Relaxed point defects in TmPd2Si (Pnma)

Each is one defect in a periodic cell, named by the atoms that it adds and removes. Nearby atoms may have rearranged, and its site needn't be the most stable one. Unless it was free, the lattice is the bulk crystal's, which may come from another functional.

One interstitial H atom (HPd8Si4Tm4), relaxed in r2SCAN with the lattice free:
17
Lattice="0.0025 0.0161 -5.4362 -0.0416 -6.9083 -10.8519 -7.296 -0.0487 0.0035" pbc="T T T"
Pd -5.979 -6.555 -13.067
Si -0.882 -5.103 -12.817
Si -4.459 -5.104 -11.664
Pd -2.386 -6.504 -11.414
Tm -7.048 -5.163 -10.086
Tm -3.392 -5.188 -8.933
Pd -1.312 -3.04 -8.675
Pd -5.988 -3.825 -7.63
Tm -3.842 -1.712 -7.398
Tm -0.239 -1.755 -6.202
Pd -2.318 -3.761 -5.929
Pd -4.902 -3.102 -4.913
Pd -4.906 -0.345 -4.88
Si -2.746 -1.623 -4.661
Si -6.391 -1.781 -3.472
Pd -1.216 -0.307 -3.239
H -6.33 -0.042 -0.462
